Relaxed structures: I4mm BaSrTi2O6(100) [perovskite (110)] on P-4m2 CdZnTe2(100) [zincblende (110)]

2 cells of BaSrTi2O6(100) on 3 of CdZnTe2(100), with [001] along [011]; the film is strained by −1.2% and −2.9% in the plane and +1.6% along its normal. The learned potential PET-MAD placed the film on the substrate, for up to three pairs of terminations. DFT then relaxed up to 6 Å on each side of the interface, with the rest of the substrate held and the rest of the film rigid, and the same atoms of each slab alone.

The strained slab of I4mm BaSrTi2O6(100) [perovskite (110)] alone (14 Ba, 84 O, 14 Sr and 28 Ti atoms), relaxed in r2SCAN+rVV10:
140
Lattice="4.4305 6.3806 0 -8.861 6.3806 0 0 0 33.6" pbc="T T F"
O -2.273 3.623 7.206
O 2.026 5.674 7.211
O -6.704 6.813 7.206
O -2.405 8.864 7.211
Ba -0.119 4.634 8.118
Ba -4.549 7.824 8.119
O 2.099 3.047 8.172
O -2.332 6.237 8.172
Ti -3.248 4.495 8.373
Ti 3.006 4.797 8.368
O 4.321 6.224 8.401
Ti -7.678 7.685 8.373
Sr 2.099 7.837 8.398
Ti -1.424 7.987 8.368
O -0.11 9.414 8.401
Sr -2.332 11.027 8.398
O -0.226 2.344 9.594
O -4.656 5.534 9.594
O -0.014 6.918 9.603
O -4.444 10.108 9.604
O -2.362 3.993 9.881
O 2.139 5.288 9.884
O -6.792 7.184 9.881
O -2.291 8.479 9.884
Ti -1.178 3.049 11.135
Ti -5.609 6.239 11.135
Ti 0.929 6.268 11.12
O 2.1 7.823 11.09
Ti -3.502 9.457 11.12
O -2.33 11.013 11.09
Sr 2.099 3.051 11.168
O -0.098 4.62 11.174
Sr -2.331 6.241 11.168
Ba 4.315 6.239 11.169
O -4.528 7.811 11.174
Ba -0.115 9.429 11.169
O -0.085 2.22 12.518
O -4.516 5.411 12.518
O -0.135 7.028 12.5
O -4.566 10.218 12.5
O -2.31 3.794 12.591
O 2.106 5.462 12.608
O -6.74 6.985 12.591
O -2.324 8.652 12.608
Ti 0.968 1.484 13.966
Ba -0.116 4.645 13.966
Ti -3.463 4.675 13.966
Ti 3.184 4.676 13.966
O -2.308 6.209 13.965
Ba -4.547 7.836 13.966
Sr 2.09 7.843 13.966
Ti -1.246 7.866 13.966
O -6.739 9.399 13.965
O -0.08 9.391 13.964
Sr -2.341 11.033 13.966
O -4.511 12.581 13.964
O -0.093 2.225 15.37
O -2.306 3.821 15.39
O -4.523 5.416 15.37
O 2.124 5.418 15.371
O -6.736 7.011 15.39
O -0.093 7.012 15.393
O -2.306 8.608 15.371
O -4.523 10.202 15.393
Ti -1.246 3.08 16.798
Sr 2.09 3.058 16.798
O -0.08 4.605 16.797
Sr -2.341 6.248 16.798
Ba 4.314 6.241 16.798
Ti -5.677 6.271 16.798
Ti 0.967 6.27 16.799
O -4.511 7.795 16.797
O 2.122 7.804 16.797
Ba -0.117 9.431 16.798
Ti -3.463 9.46 16.799
O -2.308 10.995 16.797
O -0.093 2.227 18.225
O -2.306 3.823 18.203
O -4.523 5.417 18.225
O 2.125 5.416 18.223
O -6.737 7.013 18.203
O -0.093 7.011 18.203
O -2.306 8.606 18.223
O -4.523 10.201 18.203
Ti 0.968 1.484 19.631
Ba -0.116 4.645 19.631
Ti -3.463 4.675 19.631
Ti 3.184 4.676 19.631
O -2.308 6.209 19.63
Ba -4.547 7.836 19.631
Sr 2.09 7.843 19.63
Ti -1.246 7.866 19.631
O -6.739 9.399 19.63
O -0.08 9.391 19.629
Sr -2.341 11.033 19.63
O -4.511 12.581 19.629
O -0.093 2.225 21.035
O -4.523 5.416 21.035
O 2.124 5.418 21.035
O -2.306 8.608 21.035
O -2.306 3.821 21.055
O -6.736 7.011 21.055
O -0.093 7.012 21.057
O -4.523 10.202 21.057
Sr 2.108 3.046 22.409
O -0.088 4.618 22.432
Sr -2.323 6.236 22.409
O -4.518 7.808 22.432
Ba -0.103 9.418 22.428
Ba -4.534 12.609 22.428
Ti -1.25 3.105 22.481
Ti 1.023 6.198 22.47
Ti -5.681 6.296 22.481
O 2.117 7.811 22.491
Ti -3.408 9.388 22.47
O -2.314 11.001 22.491
O 0.023 2.237 23.727
O -4.408 5.428 23.727
O -0.225 7.017 23.734
O -4.656 10.207 23.734
O -2.192 3.763 23.992
O 1.99 5.496 24.001
O -6.623 6.953 23.992
O -2.441 8.686 24.001
Ti 0.79 1.578 25.223
Ti -3.641 4.768 25.223
Ti -1.01 7.686 25.221
Sr 2.11 7.813 25.191
O -0.1 9.415 25.227
Ti -5.44 10.876 25.221
Sr -2.32 11.004 25.191
O -4.531 12.605 25.227
O -2.317 6.221 25.401
O -6.747 9.412 25.401
Ba -0.103 4.635 25.529
Ba -4.533 7.826 25.529
O -0.329 2.232 26.405
O -4.76 5.422 26.405
O 0.112 7.04 26.409
O -4.319 10.23 26.409

The interface (14 Ba, 15 Cd, 84 O, 14 Sr, 30 Te, 28 Ti and 15 Zn atoms), relaxed in r2SCAN+rVV10:
200
Lattice="4.4305 6.3806 0 -8.861 6.3806 0 0 0 56" pbc="T T F"
Te -0.002 1.645 7.345
Te -4.432 8.025 7.345
Te -0.002 8.025 7.345
Zn -2.219 2.778 8.134
Zn -6.649 9.159 8.134
Zn -2.218 9.159 8.134
Cd 0.002 0.088 9.689
Cd -4.429 6.468 9.689
Cd 0.001 6.468 9.689
Te -2.216 4.718 9.858
Te 2.215 4.718 9.858
Te -2.216 11.098 9.858
Te 0 1.727 12.014
Zn -2.215 3.19 12.014
Zn 2.215 3.19 12.014
Te -4.431 8.108 12.014
Te 0 8.108 12.014
Zn -2.215 9.571 12.014
Cd 0 0 14.229
Te -2.215 4.653 14.229
Te 2.215 4.653 14.229
Cd -4.43 6.381 14.229
Cd 0 6.381 14.229
Te -2.215 11.034 14.229
Te 0 1.727 16.444
Zn -2.215 3.19 16.444
Zn 2.215 3.19 16.444
Te -4.431 8.108 16.444
Te 0 8.108 16.444
Zn -2.215 9.571 16.444
Cd 0 0 18.659
Te -2.215 4.653 18.659
Te 2.215 4.653 18.659
Cd -4.43 6.381 18.659
Cd 0 6.381 18.659
Te -2.215 11.034 18.659
Te 0 1.727 20.875
Zn -2.215 3.19 20.875
Zn 2.215 3.19 20.875
Te -4.431 8.108 20.875
Te 0 8.108 20.875
Zn -2.215 9.571 20.875
Te -2.207 4.688 22.981
Te 2.169 4.677 23.089
Cd -4.406 6.401 23.097
Cd -0.025 6.457 23.149
Te -2.167 11.042 23.138
Cd -4.422 12.725 23.075
Zn -2.323 3.185 25.104
Te -4.345 8.251 25.2
Zn -6.658 9.49 25.224
Te -0.086 1.732 25.272
Te 0 8.046 25.466
Zn -2.107 9.687 25.454
Te -2.42 4.75 27.142
Cd 0.077 5.83 27.246
Cd 4.272 6.187 27.244
Cd -4.403 6.706 27.484
Te 2.297 4.22 27.618
Te -6.58 4.862 27.655
O -4.37 8.199 29.187
O -0.103 0.353 29.393
O -4.37 3.277 29.539
O -0.151 5.57 29.534
Ba -6.708 7.619 30.305
O -0.066 2.866 30.507
Ti -5.439 4.22 30.513
Ba -2.276 4.389 30.499
O -4.489 5.916 30.549
Sr -4.474 10.767 30.514
Ti 0.872 4.583 30.631
Ti -1.036 1.145 30.713
O 2.15 6.055 30.707
Ti -3.511 7.657 30.671
O -2.304 9.139 30.66
Sr -0.063 7.615 30.792
O 2.263 3.547 31.825
O -2.364 2.112 31.907
O -6.866 5.29 31.856
O -2.207 6.699 31.896
O -4.511 8.299 32.022
O -0.085 0.58 32.121
O -4.58 3.703 32.156
O -0.013 5.08 32.163
Sr -0.093 2.816 33.444
Ti -3.412 2.854 33.418
O -2.29 4.407 33.447
Ti -7.774 5.99 33.365
Sr -4.53 6.002 33.376
Ti -1.229 6.023 33.433
Ba 2.154 6.025 33.447
O -6.698 7.596 33.403
O -0.08 7.59 33.4
Ti -5.695 9.24 33.359
Ba -2.316 9.204 33.418
O -4.513 10.79 33.361
O 2.102 3.614 34.74
O -0.061 0.395 34.848
O -2.279 2.006 34.803
O -6.69 5.191 34.77
O -2.311 6.802 34.776
O -4.505 8.417 34.836
O -4.497 3.572 34.865
O -0.085 5.236 34.872
Ti -1.218 1.263 36.227
O -0.064 2.797 36.225
Ba -2.302 4.424 36.226
Ti -5.649 4.453 36.227
Ti 0.999 4.454 36.226
O -4.494 5.988 36.225
O 2.164 5.979 36.224
Ba -6.733 7.614 36.226
Ti -3.432 7.644 36.226
Sr -0.096 7.622 36.226
O -2.266 9.169 36.224
Sr -4.527 10.812 36.226
O -2.279 2.004 37.63
O -6.709 5.194 37.63
O -0.062 5.197 37.631
O -4.492 8.387 37.631
O -0.061 0.409 37.651
O -4.492 3.599 37.651
O 2.152 3.6 37.653
O -2.279 6.791 37.653
Sr -0.096 2.836 39.058
Ti -3.432 2.859 39.059
O -2.266 4.384 39.057
Ti -7.862 6.049 39.059
Sr -4.527 6.026 39.058
Ti -1.218 6.048 39.059
Ba 2.128 6.019 39.059
O -6.697 7.574 39.057
O -0.064 7.583 39.058
Ti -5.649 9.239 39.059
Ba -2.302 9.21 39.059
O -4.494 10.773 39.058
O -0.062 0.411 40.463
O -2.279 2.005 40.485
O -4.492 3.601 40.463
O 2.152 3.599 40.463
O -6.709 5.195 40.485
O -0.061 5.195 40.483
O -2.278 6.79 40.463
O -4.492 8.385 40.483
Ti -1.218 1.263 41.891
O -0.064 2.797 41.89
Ba -2.302 4.424 41.891
Ti -5.649 4.453 41.891
Ti 0.999 4.454 41.891
O -4.494 5.988 41.89
O 2.164 5.979 41.889
Ba -6.733 7.614 41.891
Ti -3.432 7.644 41.891
Sr -0.096 7.622 41.89
O -2.266 9.169 41.889
Sr -4.527 10.812 41.89
O -0.061 0.409 43.315
O -2.279 2.004 43.295
O -4.492 3.599 43.315
O 2.152 3.6 43.317
O -6.709 5.194 43.295
O -0.062 5.197 43.295
O -2.279 6.791 43.317
O -4.492 8.387 43.295
Sr -0.078 2.824 44.669
Ti -3.436 2.884 44.741
O -2.273 4.397 44.692
Sr -4.508 6.015 44.669
Ti -1.163 5.976 44.73
Ba 2.141 6.007 44.688
Ti -7.867 6.074 44.741
O -6.704 7.587 44.692
Ti -5.593 9.167 44.73
Ba -2.289 9.197 44.688
O -0.069 7.59 44.751
O -4.5 10.78 44.751
O -2.163 2.016 45.987
O 2.019 3.605 45.995
O -6.594 5.206 45.987
O -2.411 6.795 45.995
O 0.052 0.351 46.252
O -4.378 3.541 46.252
O -0.196 5.275 46.262
O -4.627 8.465 46.262
Ti -1.396 1.356 47.483
Ti 1.235 4.274 47.482
Ti -5.827 4.547 47.483
O 2.144 6.003 47.487
Ti -3.196 7.464 47.482
Sr -0.076 7.592 47.451
O -2.286 9.194 47.487
Sr -4.506 10.782 47.451
O -0.072 2.81 47.661
O -4.503 6 47.661
Ba -2.289 4.414 47.79
Ba -6.719 7.604 47.79
O -2.515 2.011 48.666
O 2.356 3.628 48.67
O -6.945 5.201 48.666
O -2.074 6.819 48.67
